Relaxed structures from a DFT study of C on Al's site in In3AlAs4 (P-43m)

They can include metastable forms and reference structures, such as a clean host or a free molecule. Learned potentials proposed many of the starting structures, and made any amorphous part.

A periodic cell (Al5As24CIn18, charge -3), relaxed in HSE06:
48
Lattice="-5.9727 -5.9727 5.9727 -5.9727 5.9727 5.9727 -5.9727 0 -11.9455" pbc="T T T"
As -7.368 1.472 -7.484
Al -5.928 0.092 -5.983
In -8.962 2.932 -5.964
In -9.022 -2.873 -5.923
As -10.628 -4.479 -4.671
As -7.358 -1.357 -4.554
As -10.502 1.386 -4.509
As -4.471 1.432 -4.469
In -11.899 -2.884 -3.068
In -5.959 -2.934 -2.98
In -11.93 2.96 -2.966
In -8.931 -0.004 -2.946
In -2.732 0.182 -2.738
As -4.481 -1.418 -1.454
As -10.501 4.61 -1.471
As -10.539 -1.378 -1.39
As -13.481 1.474 -1.426
As -7.38 1.476 -1.439
In -8.959 -2.939 0.036
Al -5.913 0.015 -0.028
Al -12.019 0.056 -0.012
In -8.965 3.039 -0.018
As -4.379 1.51 1.197
As -13.44 -1.382 1.43
As -7.356 -1.389 1.411
As -10.552 1.474 1.396
As -7.442 4.559 1.467
In -2.852 0.018 2.743
In -5.954 2.849 2.834
In -9.005 -0.024 2.925
In -15.012 0.196 2.899
In -11.931 -2.92 2.961
In -6.39 -2.983 3.391
As -4.498 -1.345 4.427
As -7.447 1.404 4.491
As -13.392 1.478 4.538
As -10.547 -1.378 4.564
As -4.799 4.34 4.665
As -6.856 -5.171 5.115
In -8.59 -2.98 5.562
C -6.365 4.997 5.597
Al -11.985 0.02 6.014
Al -5.995 -0.006 5.955
In -9.101 2.828 6
As -7.285 4.332 7.162
As -7.532 -1.344 7.443
As -10.768 1.516 7.563
In -9.22 0.016 9.076

A periodic cell (Al5As24CIn18, charge -2, net moment 1 μB), relaxed in HSE06:
48
Lattice="-5.9727 -5.9727 5.9727 -5.9727 5.9727 5.9727 -5.9727 0 -11.9455" pbc="T T T"
As -7.365 1.472 -7.47
Al -5.937 0.066 -5.969
In -9.03 -2.92 -5.906
In -8.953 2.929 -5.933
As -10.636 -4.545 -4.674
As -7.371 -1.382 -4.552
As -10.492 1.377 -4.503
As -4.472 1.445 -4.466
In -11.874 -2.924 -3.069
In -5.982 -2.959 -2.981
In -11.906 2.951 -2.966
In -8.927 -0.023 -2.941
In -2.846 0.045 -2.843
As -10.501 4.603 -1.465
As -10.537 -1.395 -1.392
As -4.523 -1.442 -1.43
As -13.471 1.472 -1.431
As -7.379 1.471 -1.448
In -8.945 -2.936 0.032
Al -12.008 0.048 -0.016
Al -5.915 0.047 -0.01
In -8.966 3.021 -0.03
As -4.381 1.554 1.224
As -13.425 -1.383 1.437
As -7.359 -1.371 1.408
As -10.549 1.475 1.395
As -7.418 4.538 1.437
In -2.889 0.053 2.782
In -9.01 -0.016 2.924
In -15.009 0.179 2.909
In -5.966 2.86 2.875
In -11.93 -2.912 2.981
In -6.363 -2.938 3.359
As -4.488 -1.357 4.456
As -7.439 1.39 4.503
As -13.399 1.464 4.547
As -10.541 -1.364 4.571
As -4.762 4.386 4.681
As -7.022 -5.146 4.933
In -8.599 -2.94 5.579
C -6.342 5.066 5.612
Al -11.966 0.047 6.014
Al -5.982 -0.009 5.97
In -9.059 2.852 5.991
As -7.261 4.395 7.197
As -7.501 -1.362 7.455
As -10.737 1.554 7.556
In -9.188 0.041 9.035

A periodic cell (Al5As24CIn18, charge +1), relaxed in DD-RSH-CAM:
48
Lattice="-5.9727 -5.9727 5.9727 -5.9727 5.9727 5.9727 -5.9727 0 -11.9455" pbc="T T T"
In -8.886 0.067 -9.008
As -7.446 1.488 -7.352
In -9.026 -3.062 -6.032
Al -6.01 0.002 -5.929
In -9.04 3.074 -5.924
As -10.739 -4.747 -4.765
As -7.463 -1.492 -4.559
As -10.509 1.418 -4.534
As -4.518 1.399 -4.485
In -12 -3.053 -3.055
In -11.893 3.089 -3.074
In -8.948 -0.025 -2.97
In -5.966 2.976 -2.973
In -2.929 -0.035 -2.908
As -10.517 -1.508 -1.483
As -13.343 1.489 -1.509
As -4.577 -1.413 -1.411
As -7.404 1.414 -1.407
As -10.531 4.578 -1.412
As -16.707 -1.182 -1.208
Al -11.93 -0.003 -0.075
In -8.961 -3.033 -0.002
In -8.96 2.991 -0.002
Al -5.992 -0.005 0.076
As -1.211 -1.18 1.204
As -13.345 -1.415 1.41
As -10.515 1.415 1.406
As -7.391 4.578 1.412
As -7.403 -1.513 1.484
As -4.576 1.488 1.504
In -14.992 -0.035 2.906
In -8.972 -0.026 2.968
In -11.953 2.976 2.97
In -5.919 -3.056 3.054
In -6.024 3.089 3.069
As -4.503 -1.401 4.504
As -13.403 1.401 4.482
As -7.409 1.418 4.53
As -10.46 -1.488 4.557
As -7.182 -4.746 4.765
Al -11.913 0.004 5.929
In -8.88 3.074 5.917
C -5.977 -5.951 5.974
In -8.896 -3.059 6.028
Al -5.973 0.008 5.971
As -10.471 1.488 7.35
As -7.443 -1.402 7.439
In -9.032 0.064 9.005

A periodic cell (Al5As24CIn18, net moment 1 μB), relaxed in DD-RSH-CAM:
48
Lattice="-5.9727 -5.9727 5.9727 -5.9727 5.9727 5.9727 -5.9727 0 -11.9455" pbc="T T T"
In -8.888 0.026 -9.019
As -10.482 -1.417 -7.434
As -7.436 1.472 -7.379
In -9.035 -3.07 -5.992
In -9.033 3.063 -5.964
Al -6.005 0.004 -5.949
As -10.717 -4.732 -4.73
As -7.451 -1.478 -4.558
As -10.514 1.433 -4.537
As -4.534 1.416 -4.508
In -11.959 -3.053 -3.055
In -11.924 3.074 -3.057
In -5.976 -2.982 -2.993
In -8.956 -0.014 -2.983
In -2.931 0.014 -2.921
As -10.522 -1.477 -1.469
As -13.357 1.47 -1.485
As -4.554 -1.41 -1.42
As -7.405 1.423 -1.419
As -10.524 4.575 -1.424
In -8.962 -3.008 -0.003
Al -11.938 0.003 -0.045
Al -5.984 -0.005 0.049
C -0.011 0.001 0.005
In -8.957 3.002 -0.002
As -1.235 -1.231 1.229
As -13.371 -1.411 1.417
As -10.511 1.427 1.418
As -7.393 4.575 1.425
As -7.397 -1.492 1.475
As -4.562 1.465 1.478
In -14.993 0.016 2.916
In -11.944 -2.98 2.99
In -8.963 -0.017 2.977
In -5.953 -3.063 3.06
In -5.984 3.072 3.052
As -13.39 1.417 4.504
As -7.401 1.43 4.53
As -10.473 -1.471 4.556
As -7.214 -4.735 4.736
As -4.745 4.742 4.739
Al -11.918 0.01 5.949
In -8.887 3.061 5.947
In -8.891 -3.064 5.989
Al -5.973 0.003 5.971
As -7.434 -1.418 7.43
As -10.476 1.471 7.377
In -9.029 0.017 9.017

A periodic cell (Al5As24CIn18, charge -1), relaxed in DD-RSH-CAM:
48
Lattice="-5.9727 -5.9727 5.9727 -5.9727 5.9727 5.9727 -5.9727 0 -11.9455" pbc="T T T"
In -8.836 0.025 -9.036
As -10.419 -1.425 -7.413
As -7.437 1.553 -7.395
Al -6.004 0.061 -5.99
In -9.075 3.094 -5.939
In -8.998 -3.023 -5.842
As -10.643 -4.636 -4.654
As -13.389 -1.429 -4.462
As -7.378 -1.401 -4.548
As -10.532 1.41 -4.542
As -4.538 1.444 -4.543
In -11.922 3.107 -3.085
In -11.812 -3.007 -3.016
In -5.972 -2.976 -2.98
In -8.948 -0.001 -2.978
In -2.967 0.004 -2.973
In -15.013 0.013 -2.874
As -13.381 1.534 -1.467
As -10.513 4.622 -1.452
As -10.506 -1.398 -1.392
As -4.54 -1.435 -1.425
As -7.397 1.427 -1.411
In -8.932 -2.984 0.012
Al -11.977 0.049 -0.024
Al -5.976 -0.04 0.028
In -8.999 2.998 -0.028
As -13.407 -1.366 1.447
As -10.52 1.425 1.438
As -4.548 1.405 1.442
As -7.419 4.529 1.409
As -7.356 -1.509 1.512
In -14.977 0.169 2.945
In -11.954 -2.968 2.976
In -8.965 -0.043 2.986
In -5.984 2.99 2.988
In -5.898 -3.092 3.112
As -7.412 1.403 4.527
As -10.448 -1.518 4.582
As -13.332 1.417 4.569
As -7.251 -4.841 4.68
As -4.868 4.676 4.673
C -6.644 5.316 5.302
In -8.839 -3.104 6.031
Al -11.909 -0.051 5.98
Al -5.986 -0.032 5.956
In -8.933 2.989 5.974
As -7.26 4.687 7.089
As -10.5 1.408 7.397

A periodic cell (Al5As24CIn18, charge -3), relaxed in DD-RSH-CAM:
48
Lattice="-5.9727 -5.9727 5.9727 -5.9727 5.9727 5.9727 -5.9727 0 -11.9455" pbc="T T T"
As -7.363 1.469 -7.485
Al -5.927 0.093 -5.984
In -8.959 2.931 -5.966
In -9.026 -2.873 -5.924
As -10.637 -4.489 -4.681
As -7.355 -1.354 -4.559
As -10.505 1.383 -4.511
As -4.471 1.426 -4.469
In -11.899 -2.884 -3.073
In -5.958 -2.933 -2.98
In -11.932 2.96 -2.962
In -8.932 -0.006 -2.945
In -2.729 0.195 -2.735
As -4.477 -1.412 -1.455
As -10.501 4.614 -1.47
As -10.544 -1.378 -1.386
As -13.482 1.47 -1.422
As -7.376 1.473 -1.436
In -8.958 -2.94 0.038
Al -5.908 0.015 -0.029
Al -12.021 0.055 -0.011
In -8.964 3.04 -0.018
As -4.379 1.511 1.195
As -13.439 -1.379 1.43
As -7.346 -1.388 1.409
As -10.555 1.471 1.393
As -7.444 4.566 1.47
In -2.848 0.016 2.74
In -5.954 2.85 2.834
In -9.005 -0.027 2.924
In -15.014 0.199 2.896
In -11.929 -2.92 2.963
In -6.391 -2.989 3.388
As -4.503 -1.343 4.422
As -7.444 1.401 4.494
As -13.389 1.474 4.54
As -10.548 -1.376 4.573
As -4.8 4.342 4.669
As -6.853 -5.166 5.119
In -8.593 -2.986 5.561
C -6.368 4.999 5.595
Al -11.986 0.021 6.018
Al -5.995 -0.009 5.954
In -9.101 2.828 6
As -7.28 4.334 7.162
As -7.536 -1.342 7.438
As -10.772 1.517 7.564
In -9.223 0.013 9.079

A periodic cell (Al5As24CIn18, charge -2, net moment 1 μB), relaxed in DD-RSH-CAM:
48
Lattice="-5.9727 -5.9727 5.9727 -5.9727 5.9727 5.9727 -5.9727 0 -11.9455" pbc="T T T"
As -7.362 1.468 -7.472
Al -5.937 0.067 -5.969
In -9.034 -2.923 -5.907
In -8.95 2.927 -5.935
As -10.646 -4.556 -4.685
As -7.37 -1.38 -4.557
As -10.496 1.374 -4.505
As -4.474 1.441 -4.468
In -11.874 -2.927 -3.074
In -5.982 -2.958 -2.981
In -11.907 2.95 -2.963
In -8.927 -0.025 -2.941
In -2.843 0.057 -2.839
As -10.503 4.607 -1.464
As -10.542 -1.396 -1.389
As -4.521 -1.437 -1.429
As -13.473 1.467 -1.428
As -7.375 1.468 -1.445
In -8.944 -2.937 0.033
Al -12.009 0.048 -0.017
Al -5.91 0.049 -0.01
In -8.966 3.022 -0.03
As -4.38 1.556 1.22
As -13.424 -1.38 1.435
As -7.35 -1.369 1.404
As -10.552 1.473 1.393
As -7.418 4.543 1.439
In -2.886 0.051 2.778
In -9.01 -0.019 2.923
In -15.012 0.181 2.905
In -5.964 2.861 2.877
In -11.929 -2.911 2.982
In -6.364 -2.942 3.355
As -4.491 -1.355 4.453
As -7.436 1.387 4.506
As -13.397 1.458 4.548
As -10.543 -1.362 4.58
As -4.761 4.388 4.687
As -7.016 -5.139 4.939
In -8.603 -2.944 5.578
C -6.341 5.071 5.613
Al -11.967 0.048 6.019
Al -5.982 -0.012 5.97
In -9.057 2.853 5.994
As -7.255 4.397 7.198
As -7.504 -1.36 7.451
As -10.742 1.555 7.556
In -9.193 0.039 9.038
